Relaxed structures from a DFT study of Re at the coincidence interface of Mo(110) with bcc Ta(110)

They can include metastable forms and reference structures, such as a clean host or a free molecule. Learned potentials proposed many of the starting structures, and made any amorphous part.

A periodic cell (Mo54ReTa32), relaxed in r2SCAN with the first 17 atoms held:
87
Lattice="8.1857 0 0 -2.7286 7.7175 0 -0.6268 1.2572 22.9193" pbc="T T T"
Ta 3.364 1.287 19.558
Ta 6.138 2.074 19.581
Ta 0.764 3.126 19.567
Ta 3.575 4.18 19.581
Ta -1.836 4.964 19.558
Ta 0.819 6.128 19.581
Ta 3.491 6.987 19.611
Ta -2.021 7.843 19.581
Mo 5.173 5.881 21.932
Mo 1.683 8.348 21.932
Mo 3.439 3.192 22.01
Mo 6.141 3.328 22.01
Mo -0.281 5.822 22.01
Mo 2.494 5.797 21.977
Mo -1.053 8.415 22.01
Mo 4.36 8.436 21.977
Mo 0.693 3.268 22.154
Mo 0.413 0.712 1.31
Mo 3.179 0.685 1.3
Mo 5.885 0.71 1.31
Mo -0.536 3.314 1.302
Mo 2.233 3.283 1.31
Mo 4.95 3.291 1.319
Mo 1.331 5.846 1.312
Mo -1.415 5.868 1.313
Mo 4.053 5.858 1.288
Mo 1.322 1.994 3.522
Mo 4.051 1.997 3.522
Mo 6.779 1.992 3.524
Mo 0.413 4.57 3.523
Mo 3.139 4.568 3.529
Mo 5.862 4.57 3.525
Mo -0.499 7.138 3.518
Mo 2.235 7.138 3.526
Mo 4.959 7.14 3.53
Mo 0.407 0.704 5.757
Mo 3.137 0.702 5.763
Mo 5.865 0.702 5.758
Mo -0.503 3.279 5.758
Mo 2.226 3.277 5.759
Mo 4.955 3.275 5.756
Mo 1.321 5.848 5.756
Mo -1.409 5.851 5.762
Mo 4.047 5.85 5.758
Mo 1.313 1.989 7.984
Mo 4.041 1.982 7.98
Mo 6.773 1.986 7.987
Mo 0.403 4.563 7.986
Mo 3.134 4.558 7.989
Mo 5.865 4.563 7.986
Mo -0.498 7.137 7.966
Mo 2.228 7.13 7.984
Mo 4.959 7.131 7.987
Mo 0.421 0.677 10.196
Mo 3.13 0.695 10.192
Mo 5.869 0.687 10.2
Mo -0.501 3.263 10.192
Mo 2.21 3.273 10.2
Mo 4.952 3.271 10.195
Mo -1.421 5.832 10.195
Mo 4.032 5.843 10.192
Mo 1.287 5.85 10.198
Re 5.788 4.453 12.424
Ta 6.877 1.93 12.483
Ta 1.399 1.972 12.537
Ta 4.111 2.082 12.464
Ta 0.26 4.535 12.525
Ta 3.048 4.639 12.485
Ta 4.985 6.987 12.514
Ta 2.185 7.206 12.532
Ta -0.518 7.107 12.583
Ta -1.848 5.201 14.903
Ta 3.407 1.098 14.972
Ta 6.08 2.228 15.028
Ta 0.764 3.167 15.043
Ta 3.614 4.003 15.032
Ta 0.916 5.984 14.973
Ta 3.539 6.996 15.028
Ta -2.058 8.061 14.972
Ta 7.552 1.208 17.29
Ta 2.101 2.163 17.293
Ta 4.866 3.129 17.26
Ta -0.568 4.101 17.268
Ta 2.173 5.061 17.297
Ta 4.892 6.036 17.267
Ta -0.592 6.986 17.275
Ta 2.113 7.941 17.28

A periodic cell (Mo54ReTa32), relaxed in r2SCAN with the first 17 atoms held:
87
Lattice="8.1857 0 0 -2.7286 7.7175 0 -0.6268 1.2572 22.9193" pbc="T T T"
Ta 3.364 1.287 19.558
Ta 6.138 2.074 19.581
Ta 0.764 3.126 19.567
Ta 3.575 4.18 19.581
Ta -1.836 4.964 19.558
Ta 0.819 6.128 19.581
Ta 3.491 6.987 19.611
Ta -2.021 7.843 19.581
Mo 5.173 5.881 21.932
Mo 1.683 8.348 21.932
Mo 3.439 3.192 22.01
Mo 6.141 3.328 22.01
Mo -0.281 5.822 22.01
Mo 2.494 5.797 21.977
Mo -1.053 8.415 22.01
Mo 4.36 8.436 21.977
Mo 0.693 3.268 22.154
Mo 0.417 0.719 1.312
Mo 3.183 0.692 1.3
Mo 5.889 0.718 1.311
Mo -0.532 3.321 1.303
Mo 2.237 3.29 1.31
Mo 4.955 3.299 1.32
Mo -1.411 5.874 1.314
Mo 1.335 5.852 1.312
Mo 4.057 5.864 1.289
Mo 1.329 2.005 3.522
Mo 4.057 2.008 3.523
Mo 6.786 2.003 3.525
Mo 0.42 4.58 3.524
Mo 3.146 4.579 3.529
Mo 5.868 4.581 3.528
Mo -0.493 7.148 3.518
Mo 2.241 7.149 3.526
Mo 4.965 7.151 3.531
Mo 0.417 0.719 5.76
Mo 3.148 0.719 5.764
Mo 5.873 0.72 5.761
Mo -0.49 3.292 5.761
Mo 2.238 3.292 5.762
Mo 4.967 3.294 5.754
Mo -1.4 5.865 5.759
Mo 1.329 5.865 5.759
Mo 4.054 5.868 5.761
Mo 1.335 2.002 7.99
Mo 4.053 2.001 7.986
Mo 6.785 2.005 7.989
Mo 0.419 4.581 7.986
Mo 3.145 4.578 7.991
Mo 5.877 4.583 7.989
Mo -0.489 7.154 7.971
Mo 2.231 7.157 7.99
Mo 4.968 7.153 7.987
Mo 0.444 0.701 10.192
Re 3.149 0.723 10.203
Mo 5.875 0.715 10.196
Mo -0.48 3.285 10.188
Mo 2.231 3.29 10.196
Mo 4.969 3.298 10.206
Mo -1.399 5.867 10.186
Mo 1.301 5.882 10.194
Mo 4.042 5.872 10.188
Mo 5.801 4.478 12.441
Ta 6.895 1.947 12.479
Ta 1.414 1.994 12.531
Ta 4.116 2.091 12.462
Ta 0.292 4.561 12.504
Ta 3.052 4.664 12.484
Ta 4.996 7.03 12.49
Ta 2.2 7.23 12.528
Ta -0.494 7.14 12.563
Ta -1.848 5.194 14.935
Ta 3.401 1.084 14.972
Ta 6.062 2.181 15.036
Ta 0.709 3.162 15.03
Ta 3.588 3.965 15.039
Ta 0.915 5.979 14.966
Ta 3.559 6.931 15.014
Ta -2.057 8.055 14.966
Ta 7.55 1.194 17.287
Ta 2.092 2.156 17.293
Ta 4.859 3.115 17.269
Ta -0.578 4.092 17.269
Ta 2.165 5.053 17.293
Ta 4.89 6.021 17.269
Ta -0.596 6.98 17.274
Ta 2.113 7.926 17.28

A periodic cell (Mo54ReTa32), relaxed in r2SCAN with the first 17 atoms held:
87
Lattice="8.1857 0 0 -2.7286 7.7175 0 -0.6268 1.2572 22.9193" pbc="T T T"
Ta 3.364 1.287 19.558
Ta 6.138 2.074 19.581
Ta 0.764 3.126 19.567
Ta 3.575 4.18 19.581
Ta -1.836 4.964 19.558
Ta 0.819 6.128 19.581
Ta 3.491 6.987 19.611
Ta -2.021 7.843 19.581
Mo 5.173 5.881 21.932
Mo 1.683 8.348 21.932
Mo 3.439 3.192 22.01
Mo 6.141 3.328 22.01
Mo -0.281 5.822 22.01
Mo 2.494 5.797 21.977
Mo -1.053 8.415 22.01
Mo 4.36 8.436 21.977
Mo 0.693 3.268 22.154
Mo 0.416 0.718 1.312
Mo 3.183 0.691 1.3
Mo 5.888 0.717 1.311
Mo -0.533 3.32 1.302
Mo 2.236 3.289 1.31
Mo 4.953 3.298 1.32
Mo -1.411 5.874 1.314
Mo 1.334 5.851 1.312
Mo 4.056 5.864 1.289
Mo 1.328 2.003 3.522
Mo 4.055 2.007 3.523
Mo 6.784 2.002 3.526
Mo 0.418 4.579 3.523
Mo 3.144 4.578 3.53
Mo 5.867 4.58 3.527
Mo -0.494 7.147 3.519
Mo 2.24 7.147 3.525
Mo 4.964 7.149 3.531
Mo 0.417 0.716 5.761
Mo 3.147 0.716 5.765
Mo 5.873 0.718 5.756
Mo -0.497 3.291 5.756
Mo 2.233 3.292 5.762
Mo 4.961 3.292 5.76
Mo -1.401 5.864 5.763
Mo 1.328 5.863 5.759
Mo 4.053 5.865 5.76
Mo 1.326 2.004 7.986
Mo 4.049 2.001 7.984
Mo 6.781 2.004 7.988
Mo 0.413 4.579 7.986
Mo 3.135 4.581 7.995
Mo 5.873 4.582 7.991
Mo -0.483 7.146 7.976
Mo 2.235 7.148 7.987
Mo 4.967 7.149 7.987
Mo 0.434 0.698 10.189
Mo 3.146 0.712 10.19
Mo 5.875 0.707 10.194
Mo -0.481 3.286 10.189
Mo 2.223 3.3 10.197
Mo 4.967 3.299 10.207
Mo -1.398 5.859 10.188
Re 1.297 5.873 10.207
Mo 4.032 5.869 10.191
Mo 5.799 4.473 12.44
Ta 6.894 1.944 12.48
Ta 1.414 1.992 12.535
Ta 4.117 2.091 12.469
Ta 0.294 4.562 12.497
Ta 3.051 4.66 12.479
Ta 4.996 7.025 12.491
Ta 2.196 7.222 12.522
Ta -0.499 7.132 12.567
Ta -1.845 5.194 14.933
Ta 3.401 1.083 14.975
Ta 6.066 2.184 15.037
Ta 0.714 3.162 15.031
Ta 3.592 3.967 15.037
Ta 0.919 5.978 14.962
Ta 3.559 6.933 15.013
Ta -2.058 8.056 14.966
Ta 7.552 1.195 17.288
Ta 2.092 2.156 17.294
Ta 4.86 3.116 17.269
Ta -0.577 4.092 17.268
Ta 2.166 5.054 17.293
Ta 4.891 6.022 17.268
Ta -0.595 6.979 17.274
Ta 2.114 7.927 17.279

A periodic cell (Mo54ReTa32), relaxed in r2SCAN with the first 17 atoms held:
87
Lattice="8.1857 0 0 -2.7286 7.7175 0 -0.6268 1.2572 22.9193" pbc="T T T"
Ta 3.364 1.287 19.558
Ta 6.138 2.074 19.581
Ta 0.764 3.126 19.567
Ta 3.575 4.18 19.581
Ta -1.836 4.964 19.558
Ta 0.819 6.128 19.581
Ta 3.491 6.987 19.611
Ta -2.021 7.843 19.581
Mo 5.173 5.881 21.932
Mo 1.683 8.348 21.932
Mo 3.439 3.192 22.01
Mo 6.141 3.328 22.01
Mo -0.281 5.822 22.01
Mo 2.494 5.797 21.977
Mo -1.053 8.415 22.01
Mo 4.36 8.436 21.977
Mo 0.693 3.268 22.154
Mo 0.417 0.718 1.311
Mo 3.184 0.691 1.3
Mo 5.889 0.717 1.311
Mo -0.531 3.321 1.303
Mo 2.237 3.289 1.31
Mo 4.955 3.298 1.32
Mo -1.41 5.874 1.314
Mo 1.335 5.852 1.312
Mo 4.057 5.864 1.289
Mo 1.33 2.004 3.522
Mo 4.058 2.007 3.523
Mo 6.786 2.002 3.526
Mo 0.42 4.58 3.524
Mo 3.147 4.578 3.531
Mo 5.869 4.579 3.527
Mo -0.493 7.148 3.519
Mo 2.241 7.148 3.526
Mo 4.966 7.149 3.531
Mo 0.417 0.719 5.76
Mo 3.148 0.718 5.765
Mo 5.876 0.716 5.761
Mo -0.491 3.292 5.761
Mo 2.239 3.293 5.757
Mo 4.969 3.289 5.76
Mo -1.4 5.866 5.764
Mo 1.328 5.865 5.76
Mo 4.056 5.863 5.755
Mo 1.329 2.005 7.987
Mo 4.056 2 7.984
Mo 6.794 1.998 7.994
Mo 0.417 4.58 7.987
Mo 3.147 4.576 7.99
Mo 5.88 4.581 7.992
Mo -0.494 7.158 7.976
Mo 2.238 7.15 7.986
Mo 4.97 7.15 7.988
Re 0.44 0.698 10.205
Mo 3.142 0.719 10.191
Mo 5.89 0.713 10.196
Mo -0.477 3.276 10.191
Mo 2.227 3.289 10.195
Mo 4.973 3.299 10.207
Mo -1.403 5.867 10.188
Mo 1.303 5.873 10.192
Mo 4.047 5.873 10.189
Mo 5.8 4.476 12.44
Ta 6.894 1.948 12.474
Ta 1.41 1.989 12.526
Ta 4.117 2.094 12.47
Ta 0.29 4.56 12.505
Ta 3.053 4.663 12.485
Ta 4.998 7.035 12.485
Ta 2.2 7.231 12.533
Ta -0.499 7.134 12.567
Ta -1.847 5.196 14.933
Ta 3.4 1.085 14.976
Ta 6.062 2.186 15.034
Ta 0.71 3.163 15.03
Ta 3.588 3.971 15.041
Ta 0.916 5.979 14.968
Ta 3.558 6.937 15.017
Ta -2.058 8.058 14.963
Ta 7.55 1.196 17.287
Ta 2.091 2.157 17.293
Ta 4.86 3.116 17.269
Ta -0.578 4.094 17.268
Ta 2.165 5.055 17.294
Ta 4.89 6.023 17.267
Ta -0.596 6.981 17.274
Ta 2.112 7.928 17.281

A periodic cell (Mo54ReTa32), relaxed in r2SCAN with the first 17 atoms held:
87
Lattice="8.1857 0 0 -2.7286 7.7175 0 -0.6268 1.2572 22.9193" pbc="T T T"
Ta 3.364 1.287 19.558
Ta 6.138 2.074 19.581
Ta 0.764 3.126 19.567
Ta 3.575 4.18 19.581
Ta -1.836 4.964 19.558
Ta 0.819 6.128 19.581
Ta 3.491 6.987 19.611
Ta -2.021 7.843 19.581
Mo 5.173 5.881 21.932
Mo 1.683 8.348 21.932
Mo 3.439 3.192 22.01
Mo 6.141 3.328 22.01
Mo -0.281 5.822 22.01
Mo 2.494 5.797 21.977
Mo -1.053 8.415 22.01
Mo 4.36 8.436 21.977
Mo 0.693 3.268 22.154
Mo 0.417 0.719 1.311
Mo 3.184 0.692 1.299
Mo 5.889 0.717 1.312
Mo -0.532 3.321 1.303
Mo 2.237 3.29 1.311
Mo 4.954 3.298 1.32
Mo -1.411 5.874 1.314
Mo 1.335 5.852 1.312
Mo 4.057 5.864 1.289
Mo 1.329 2.005 3.521
Mo 4.057 2.007 3.525
Mo 6.786 2.003 3.525
Mo 0.419 4.58 3.524
Mo 3.146 4.579 3.53
Mo 5.868 4.58 3.526
Mo -0.493 7.149 3.518
Mo 2.242 7.148 3.525
Mo 4.966 7.15 3.532
Mo 0.418 0.719 5.761
Mo 3.15 0.72 5.76
Mo 5.878 0.716 5.761
Mo -0.494 3.294 5.761
Mo 2.234 3.295 5.762
Mo 4.965 3.29 5.754
Mo -1.399 5.866 5.763
Mo 1.329 5.865 5.76
Mo 4.058 5.865 5.76
Mo 1.326 2.007 7.986
Mo 4.053 2.001 7.981
Mo 6.785 2.005 7.989
Mo 0.41 4.586 7.989
Mo 3.146 4.577 7.99
Mo 5.878 4.583 7.992
Mo 2.241 7.149 7.986
Mo 4.976 7.146 7.991
Mo -0.487 7.154 7.973
Mo 0.439 0.694 10.192
Mo 3.144 0.716 10.19
Mo 5.883 0.713 10.194
Mo -0.485 3.292 10.192
Mo 2.228 3.296 10.194
Mo 4.974 3.304 10.206
Re -1.401 5.862 10.195
Mo 1.296 5.875 10.194
Mo 4.053 5.869 10.191
Mo 5.8 4.475 12.439
Ta 6.896 1.945 12.481
Ta 1.414 1.996 12.534
Ta 4.118 2.093 12.469
Ta 0.29 4.563 12.501
Ta 3.051 4.663 12.485
Ta 5 7.029 12.488
Ta 2.202 7.23 12.53
Ta -0.502 7.129 12.562
Ta -1.847 5.195 14.931
Ta 3.4 1.083 14.976
Ta 6.062 2.186 15.035
Ta 0.71 3.163 15.03
Ta 3.591 3.967 15.039
Ta 0.917 5.979 14.965
Ta 3.56 6.933 15.014
Ta -2.057 8.057 14.965
Ta 7.55 1.195 17.287
Ta 2.091 2.156 17.294
Ta 4.86 3.115 17.27
Ta -0.578 4.092 17.268
Ta 2.166 5.054 17.293
Ta 4.89 6.022 17.267
Ta -0.596 6.98 17.274
Ta 2.113 7.926 17.281

A periodic cell (Mo54ReTa32), relaxed in r2SCAN with the first 17 atoms held:
87
Lattice="8.1857 0 0 -2.7286 7.7175 0 -0.6268 1.2572 22.9193" pbc="T T T"
Ta 3.364 1.287 19.558
Ta 6.138 2.074 19.581
Ta 0.764 3.126 19.567
Ta 3.575 4.18 19.581
Ta -1.836 4.964 19.558
Ta 0.819 6.128 19.581
Ta 3.491 6.987 19.611
Ta -2.021 7.843 19.581
Mo 5.173 5.881 21.932
Mo 1.683 8.348 21.932
Mo 3.439 3.192 22.01
Mo 6.141 3.328 22.01
Mo -0.281 5.822 22.01
Mo 2.494 5.797 21.977
Mo -1.053 8.415 22.01
Mo 4.36 8.436 21.977
Mo 0.693 3.268 22.154
Mo 0.416 0.718 1.311
Mo 3.183 0.691 1.3
Mo 5.888 0.717 1.311
Mo -0.532 3.321 1.303
Mo 2.236 3.289 1.311
Mo 4.953 3.298 1.32
Mo -1.411 5.874 1.314
Mo 1.334 5.851 1.312
Mo 4.056 5.864 1.289
Mo 1.328 2.004 3.522
Mo 4.056 2.007 3.524
Mo 6.784 2.003 3.525
Mo 0.418 4.58 3.525
Mo 3.145 4.577 3.53
Mo 5.867 4.58 3.527
Mo -0.495 7.148 3.519
Mo 2.24 7.147 3.526
Mo 4.964 7.15 3.532
Mo 0.413 0.719 5.761
Mo 3.147 0.716 5.765
Mo 5.872 0.717 5.76
Mo -0.494 3.294 5.756
Mo 2.238 3.289 5.762
Mo 4.965 3.29 5.759
Mo -1.404 5.867 5.764
Mo 1.327 5.861 5.755
Mo 4.054 5.865 5.76
Mo 1.327 2.004 7.985
Mo 4.059 1.996 7.989
Mo 6.782 2.003 7.99
Mo 0.414 4.58 7.984
Mo 3.145 4.575 7.991
Mo 5.874 4.582 7.991
Mo 2.236 7.149 7.986
Mo -0.492 7.154 7.972
Mo 4.959 7.155 7.991
Mo 0.426 0.7 10.192
Mo 3.152 0.718 10.191
Re 5.879 0.714 10.207
Mo -0.488 3.279 10.188
Mo 2.228 3.293 10.195
Mo 4.971 3.293 10.208
Mo -1.407 5.86 10.187
Mo 1.304 5.876 10.192
Mo 4.036 5.878 10.192
Mo 5.796 4.477 12.439
Ta 6.89 1.943 12.473
Ta 1.413 1.993 12.534
Ta 4.119 2.089 12.468
Ta 0.288 4.559 12.505
Ta 3.051 4.659 12.484
Ta 4.992 7.032 12.491
Ta 2.2 7.23 12.525
Ta -0.502 7.133 12.57
Ta -1.846 5.194 14.933
Ta 3.402 1.085 14.974
Ta 6.066 2.185 15.036
Ta 0.712 3.162 15.031
Ta 3.591 3.969 15.04
Ta 0.917 5.98 14.967
Ta 3.557 6.933 15.015
Ta -2.057 8.055 14.967
Ta 7.551 1.195 17.288
Ta 2.093 2.157 17.293
Ta 4.861 3.115 17.268
Ta -0.576 4.093 17.268
Ta 2.166 5.054 17.294
Ta 4.891 6.021 17.268
Ta -0.595 6.98 17.275
Ta 2.114 7.927 17.28

A periodic cell (Mo54ReTa32), relaxed in r2SCAN with the first 17 atoms held:
87
Lattice="8.1857 0 0 -2.7286 7.7175 0 -0.6268 1.2572 22.9193" pbc="T T T"
Ta 3.364 1.287 19.558
Ta 6.138 2.074 19.581
Ta 0.764 3.126 19.567
Ta 3.575 4.18 19.581
Ta -1.836 4.964 19.558
Ta 0.819 6.128 19.581
Ta 3.491 6.987 19.611
Ta -2.021 7.843 19.581
Mo 5.173 5.881 21.932
Mo 1.683 8.348 21.932
Mo 3.439 3.192 22.01
Mo 6.141 3.328 22.01
Mo -0.281 5.822 22.01
Mo 2.494 5.797 21.977
Mo -1.053 8.415 22.01
Mo 4.36 8.436 21.977
Mo 0.693 3.268 22.154
Mo 0.417 0.72 1.31
Mo 3.183 0.693 1.3
Mo 5.889 0.718 1.31
Mo -0.531 3.322 1.303
Mo 2.238 3.291 1.31
Mo 4.955 3.299 1.319
Mo -1.41 5.875 1.313
Mo 1.336 5.853 1.311
Mo 4.058 5.865 1.29
Mo 1.33 2.006 3.521
Mo 4.057 2.01 3.523
Mo 6.787 2.004 3.525
Mo 0.422 4.581 3.524
Mo 3.148 4.582 3.525
Mo 5.871 4.581 3.527
Mo -0.493 7.151 3.519
Mo 2.24 7.151 3.526
Mo 4.965 7.15 3.527
Mo 0.419 0.723 5.759
Mo 3.144 0.724 5.767
Mo 5.875 0.721 5.758
Mo -0.486 3.292 5.763
Mo 2.237 3.293 5.76
Mo 4.967 3.292 5.757
Mo -1.397 5.868 5.761
Mo 1.33 5.866 5.757
Mo 4.058 5.868 5.756
Re 1.328 2.009 7.981
Mo 4.047 2.005 7.978
Mo 6.794 2.006 7.984
Mo 0.421 4.576 7.981
Mo 3.144 4.575 7.985
Mo 5.88 4.584 7.985
Mo -0.49 7.163 7.967
Mo 2.239 7.153 7.98
Mo 4.973 7.157 7.98
Mo 0.438 0.704 10.185
Mo 3.144 0.726 10.182
Mo 5.881 0.717 10.191
Mo -0.475 3.283 10.181
Mo 2.23 3.296 10.191
Mo 4.973 3.303 10.202
Mo -1.401 5.863 10.182
Mo 1.304 5.877 10.189
Mo 4.044 5.873 10.187
Mo 5.805 4.477 12.437
Ta 6.899 1.948 12.474
Ta 1.417 1.997 12.536
Ta 4.119 2.098 12.468
Ta 0.294 4.562 12.502
Ta 3.054 4.669 12.49
Ta 4.997 7.029 12.497
Ta 2.2 7.237 12.534
Ta -0.498 7.136 12.57
Ta -1.848 5.19 14.933
Ta 3.403 1.087 14.976
Ta 6.067 2.179 15.033
Ta 0.71 3.162 15.031
Ta 3.588 3.968 15.041
Ta 0.912 5.981 14.969
Ta 3.558 6.93 15.018
Ta -2.055 8.053 14.97
Ta 7.55 1.194 17.288
Ta 2.092 2.156 17.294
Ta 4.86 3.115 17.269
Ta -0.578 4.092 17.268
Ta 2.165 5.054 17.294
Ta 4.89 6.02 17.268
Ta -0.596 6.98 17.275
Ta 2.112 7.927 17.281

A slab (Mo54ReTa32), relaxed in r2SCAN with the first 17 atoms held:
87
Lattice="8.1857 0 0 -2.7286 7.7175 0 0 0 35.09" pbc="T T F"
Ta 0.708 0.125 13.314
Ta 3.364 1.287 13.292
Ta 6.138 2.074 13.314
Ta 0.764 3.126 13.301
Ta 3.575 4.18 13.314
Ta 6.35 4.964 13.292
Ta 0.819 6.128 13.314
Ta 3.491 6.987 13.344
Mo 4.412 0.63 15.666
Mo 1.676 0.697 15.743
Mo 7.089 0.718 15.71
Mo 3.439 3.192 15.743
Mo 6.141 3.328 15.743
Mo -0.281 5.822 15.743
Mo 2.494 5.797 15.71
Mo 5.173 5.881 15.666
Mo 0.693 3.268 15.888
Ta 4.871 0.215 6.508
Ta 7.596 1.195 6.509
Ta 2.141 2.146 6.512
Ta 4.862 3.117 6.508
Ta -0.602 4.087 6.508
Ta 2.13 5.037 6.511
Ta 4.853 6.017 6.506
Ta -0.597 6.976 6.508
Ta 0.762 0.216 8.708
Ta 3.49 1.192 8.712
Ta 6.222 2.143 8.707
Ta 0.769 3.117 8.717
Ta 3.502 4.09 8.711
Ta 6.233 5.041 8.708
Ta 0.777 6.018 8.71
Ta 3.498 6.975 8.706
Ta 4.85 0.234 11.01
Ta 7.581 1.181 11.013
Ta 2.122 2.16 11.031
Ta 4.867 3.118 11.015
Ta -0.585 4.075 11.019
Ta 2.135 5.059 11.021
Ta 4.873 6.005 11.006
Ta -0.598 6.973 11.014
Mo 2.559 1.948 17.946
Mo 3.431 7.12 17.945
Mo -0.209 1.978 17.963
Mo 5.264 1.974 17.96
Mo 1.61 4.548 17.96
Mo -1.162 4.579 17.957
Mo 4.327 4.554 17.971
Mo -2.037 7.133 17.966
Mo 0.71 7.108 17.963
Mo 1.607 0.685 20.169
Mo 4.34 0.691 20.182
Mo 7.068 0.692 20.184
Mo 0.707 3.26 20.177
Mo 3.434 3.27 20.172
Mo 6.158 3.262 20.175
Mo -0.206 5.837 20.173
Mo 2.521 5.837 20.183
Mo 5.244 5.839 20.182
Mo -0.214 1.981 22.406
Mo 2.524 1.979 22.431
Mo 5.254 1.973 22.408
Mo 4.337 4.543 22.401
Mo -1.119 4.551 22.413
Mo 1.605 4.556 22.41
Mo -2.024 7.125 22.399
Mo 0.708 7.122 22.404
Mo 3.431 7.121 22.412
Mo 1.631 0.718 24.607
Mo 7.082 0.701 24.649
Mo 3.418 3.244 24.626
Mo 5.249 5.839 24.628
Mo -0.205 5.852 24.648
Mo 4.362 0.677 24.661
Mo 0.681 3.279 24.661
Mo 6.153 3.254 24.655
Mo 2.512 5.824 24.655
Mo 2.517 1.966 26.723
Mo 5.277 1.947 26.799
Mo -0.228 1.971 26.797
Mo 4.338 4.545 26.811
Mo 1.575 4.566 26.796
Re -2.017 7.139 26.762
Mo 0.699 7.103 26.802
Mo -1.14 4.568 26.884
Mo 3.452 7.106 26.89
Mo 5.274 5.887 28.578

A slab (Mo54ReTa32), relaxed in r2SCAN with the first 17 atoms held:
87
Lattice="8.1857 0 0 -2.7286 7.7175 0 0 0 35.09" pbc="T T F"
Ta 0.708 0.125 13.314
Ta 3.364 1.287 13.292
Ta 6.138 2.074 13.314
Ta 0.764 3.126 13.301
Ta 3.575 4.18 13.314
Ta 6.35 4.964 13.292
Ta 0.819 6.128 13.314
Ta 3.491 6.987 13.344
Mo 4.412 0.63 15.666
Mo 1.676 0.697 15.743
Mo 7.089 0.718 15.71
Mo 3.439 3.192 15.743
Mo 6.141 3.328 15.743
Mo -0.281 5.822 15.743
Mo 2.494 5.797 15.71
Mo 5.173 5.881 15.666
Mo 0.693 3.268 15.888
Ta 4.871 0.215 6.508
Ta 7.596 1.195 6.509
Ta 2.141 2.145 6.512
Ta 4.862 3.117 6.508
Ta -0.602 4.087 6.508
Ta 2.13 5.037 6.511
Ta 4.853 6.017 6.505
Ta -0.597 6.976 6.507
Ta 0.762 0.216 8.708
Ta 3.49 1.193 8.712
Ta 6.222 2.143 8.707
Ta 0.769 3.117 8.717
Ta 3.502 4.09 8.711
Ta 6.233 5.041 8.707
Ta 0.777 6.018 8.709
Ta 3.498 6.975 8.706
Ta 4.85 0.234 11.01
Ta 7.581 1.181 11.013
Ta 2.122 2.161 11.031
Ta 4.867 3.118 11.015
Ta -0.585 4.075 11.019
Ta 2.135 5.059 11.021
Ta 4.873 6.005 11.006
Ta -0.598 6.973 11.014
Mo 2.56 1.948 17.948
Mo 3.432 7.121 17.947
Mo -0.208 1.978 17.963
Mo 5.265 1.974 17.959
Mo 1.61 4.549 17.96
Mo -1.161 4.579 17.957
Mo 4.328 4.555 17.97
Mo -2.035 7.134 17.966
Mo 0.712 7.109 17.963
Mo 1.609 0.686 20.17
Mo 4.341 0.691 20.184
Mo 7.07 0.692 20.182
Mo 0.71 3.259 20.178
Mo 3.435 3.27 20.17
Mo 6.158 3.262 20.177
Mo -0.205 5.838 20.174
Mo 2.523 5.837 20.182
Mo 5.245 5.84 20.184
Mo -0.213 1.98 22.407
Mo 2.525 1.977 22.437
Mo 5.252 1.973 22.402
Mo 4.339 4.546 22.405
Mo -1.114 4.551 22.411
Mo 1.608 4.557 22.407
Mo -2.021 7.128 22.405
Mo 0.71 7.125 22.402
Mo 3.433 7.122 22.413
Mo 1.624 0.715 24.626
Mo 3.416 3.246 24.626
Mo 6.151 3.252 24.643
Mo 5.251 5.838 24.62
Mo -0.196 5.854 24.644
Mo 4.365 0.677 24.667
Mo 7.077 0.702 24.657
Mo 0.686 3.277 24.654
Mo 2.518 5.827 24.657
Mo 2.522 1.981 26.724
Mo -0.233 2.023 26.817
Mo 5.292 1.954 26.796
Re -1.104 4.548 26.821
Mo 4.345 4.543 26.793
Mo 1.566 4.561 26.819
Mo -2.017 7.127 26.794
Mo 0.741 7.095 26.796
Mo 3.468 7.097 26.889
Mo 5.5 5.662 28.568
